Relaxed structures from a DFT study of these cases:
- the reaction C6H13S* → C6H13* + S* at a full inhibitor layer of hexanethiol (bound by HexSH → C6H13S* + ½ H2; 6.1 per nm²) on bare W(110)
- the reaction C6H13S* → C6H12 + SH* at a full inhibitor layer of hexanethiol (bound by HexSH → C6H13S* + ½ H2; 6.1 per nm²) on bare W(110)

They can include metastable forms and reference structures, such as a clean host or a free molecule. Learned potentials proposed many of the starting structures, and made any amorphous part.

A slab (C48H105S9W84), relaxed in r2SCAN+rVV10 with the first 42 atoms held:
246
Lattice="12.9382 0 0 -5.9863 11.47 0 0 0 32.5" pbc="T T F"
W 3.862 0.273 6
W 11.586 0.819 6
W 6.373 1.365 6
W 1.159 1.912 6
W 8.883 2.458 6
W 3.669 3.004 6
W -1.545 3.55 6
W 6.179 4.096 6
W 0.965 4.643 6
W 8.69 5.189 6
W 3.476 5.735 6
W -1.738 6.281 6
W 5.986 6.827 6
W 0.772 7.374 6
W 8.497 7.92 6
W 3.283 8.466 6
W -1.931 9.012 6
W 5.793 9.558 6
W 0.579 10.104 6
W -4.635 10.651 6
W 3.09 11.197 6
W 0 0 8.235
W 7.724 0.546 8.235
W 2.51 1.092 8.235
W 10.235 1.639 8.235
W 5.021 2.185 8.235
W -0.193 2.731 8.235
W 7.531 3.277 8.235
W 2.317 3.823 8.235
W 10.042 4.37 8.235
W 4.828 4.916 8.235
W -0.386 5.462 8.235
W 7.338 6.008 8.235
W 2.124 6.554 8.235
W -3.09 7.101 8.235
W 4.635 7.647 8.235
W -0.579 8.193 8.235
W 7.145 8.739 8.235
W 1.931 9.285 8.235
W -3.283 9.832 8.235
W 4.441 10.378 8.235
W -0.772 10.924 8.235
W 6.378 1.364 10.449
W 8.479 7.937 10.435
W 3.856 0.277 10.454
W 11.59 0.839 10.475
W 1.18 1.924 10.483
W 8.884 2.456 10.486
W 3.685 2.995 10.453
W -1.537 3.551 10.512
W 6.183 4.103 10.468
W 0.977 4.639 10.46
W 8.709 5.18 10.473
W 3.483 5.727 10.498
W -1.752 6.287 10.451
W 5.997 6.82 10.45
W 0.767 7.378 10.502
W 3.284 8.467 10.482
W -1.923 9.009 10.458
W 5.777 9.555 10.488
W 0.564 10.099 10.451
W -4.634 10.663 10.461
W 3.087 11.19 10.49
W 7.7 0.538 12.606
W 2.513 1.097 12.638
W 5.031 2.194 12.626
W 4.829 4.919 12.628
W 2.149 6.592 12.618
W -3.108 7.149 12.609
W 7.165 8.744 12.611
W -3.273 9.853 12.639
W 4.487 10.465 12.627
W -0.788 10.936 12.633
W 0.037 0.006 12.664
W -0.206 2.686 12.683
W 7.529 3.275 12.662
W 10.07 4.405 12.68
W -0.349 5.47 12.71
W 7.347 6.051 12.664
W -0.588 8.188 12.667
W 10.22 1.662 12.8
W 2.32 3.821 12.769
W 4.68 7.655 12.756
W 1.898 9.313 12.772
H 8.342 4.656 13.695
S -2.037 6.024 14.419
S 3.632 9.049 14.43
S 8.278 1.859 14.531
S 3.501 2.445 14.509
S 1.298 5.207 14.465
S 5.798 6.237 14.527
S 0.103 9.676 14.533
S -4.849 10.132 14.476
S 11.475 2.565 14.752
H 12.311 0.472 15.702
H 5.792 4.146 15.734
H 3.358 0.411 15.81
H 8.109 8.092 15.762
H -1.704 8.686 15.788
H 6.448 1.028 15.855
H 10.595 0.741 16.03
C 7.526 1.072 16.04
C 11.58 1.216 16.03
H 1.872 1.377 15.96
C 2.965 1.416 15.989
H 4.311 5.077 16.035
C 5.402 5.136 15.988
H -0.204 7.764 15.993
C -0.635 8.769 16.004
H 6.598 9.002 16.001
C 7.688 9.08 15.974
H 7.911 0.049 16.061
H 3.689 7.392 16.129
H 2.168 8.303 16.137
C 3.256 8.394 16.129
H 1.123 3.614 16.203
H -0.261 4.718 16.19
C 0.83 4.664 16.182
H -3.59 9.785 17.137
H 4.599 2.087 17.206
H 7.448 2.851 17.244
C 6.015 5.718 17.248
H 7.108 5.673 17.172
H 4.846 9.361 17.216
C -4.681 9.708 17.23
C 7.889 1.848 17.292
C 3.503 2.046 17.259
H 8.975 1.999 17.325
H 3.168 3.088 17.322
C 1.436 5.439 17.33
H 2.53 5.4 17.291
H 1.161 6.496 17.265
H 5.761 6.784 17.319
C 3.762 9.225 17.286
C -0.349 9.507 17.294
H 3.323 10.229 17.255
H -0.821 10.497 17.265
H -5.05 10.736 17.322
C 11.905 1.828 17.382
H 0.027 2.105 17.415
H 0.729 9.692 17.383
H 11.349 2.769 17.492
H 8.327 7.915 18.431
H 3.445 0.272 18.487
H 6.348 0.997 18.542
H 1.981 1.228 18.546
C 3.076 1.305 18.522
H 5.798 3.945 18.464
C 5.543 5.01 18.513
H -0.383 7.732 18.514
H -1.911 8.584 18.466
C -0.826 8.736 18.522
H 6.809 8.782 18.525
C 7.898 8.924 18.489
H 6.126 11.446 18.487
H 7.858 0.118 18.568
H 10.514 0.686 18.564
C 11.583 0.933 18.573
C 7.437 1.132 18.56
H 4.447 5.05 18.56
H 3.832 7.523 18.602
H 2.313 8.389 18.639
C 3.401 8.533 18.599
H 1.197 3.787 18.689
H -0.158 4.892 18.669
C 0.939 4.853 18.652
C 7.843 1.847 19.842
C 3.563 1.98 19.799
H 4.659 2.048 19.782
H 3.203 3.017 19.823
H 7.216 5.534 19.768
C 6.121 5.62 19.784
H 5.908 6.698 19.797
C 3.852 9.274 19.849
C -0.466 9.436 19.826
H 4.938 9.425 19.818
C -4.587 9.607 19.773
H -3.499 9.748 19.753
H -0.92 10.436 19.842
H -5.013 10.618 19.815
C 11.943 1.604 19.894
H 0.082 1.815 19.911
H 8.932 1.988 19.851
H 11.451 2.585 19.945
H 7.411 2.856 19.854
C 1.489 5.54 19.893
H 2.586 5.509 19.876
H 1.222 6.603 19.877
H 0.618 9.606 19.858
H 3.413 10.28 19.858
H 3.489 0.228 21.041
H 5.786 3.909 21.042
H -0.441 7.666 21.044
H 8.408 7.842 21
H -1.974 8.507 21.046
H 6.872 8.675 21.018
C 7.957 8.841 21.029
H 7.855 0.088 21.073
H 10.489 0.604 21.116
C 11.569 0.791 21.124
H 6.333 0.942 21.075
C 7.419 1.094 21.097
H 2.025 1.177 21.064
C 3.119 1.259 21.065
C 5.576 4.984 21.055
H 4.483 5.068 21.057
H 3.902 7.529 21.098
H 2.383 8.39 21.138
C 3.47 8.536 21.126
C -0.89 8.666 21.07
H 6.053 11.273 21.063
H 1.248 3.84 21.182
H -0.113 4.937 21.192
C 0.983 4.904 21.182
C 3.581 1.943 22.344
C 6.14 5.605 22.325
C -4.589 9.551 22.318
C 11.964 1.471 22.427
C 7.818 1.796 22.386
H 8.902 1.923 22.443
H 4.672 1.996 22.392
H 7.368 2.791 22.448
H 3.203 2.968 22.4
H 7.229 5.516 22.355
C 1.529 5.571 22.438
H 5.898 6.67 22.382
C 3.903 9.246 22.4
C -0.497 9.372 22.361
H 4.988 9.382 22.429
H 0.587 9.505 22.421
H -3.508 9.701 22.373
H -0.949 10.367 22.418
H -5.058 10.536 22.382
H 0.107 1.626 22.479
H 11.491 2.453 22.515
H 2.622 5.547 22.454
H 1.227 6.62 22.492
H 3.45 10.238 22.475
H 3.234 1.41 23.231
H 5.741 5.124 23.22
H -0.814 8.811 23.243
H 8.048 8.979 23.198
H 11.67 0.878 23.297
H 7.502 1.232 23.266
H 1.171 5.074 23.342
H 3.615 8.679 23.288
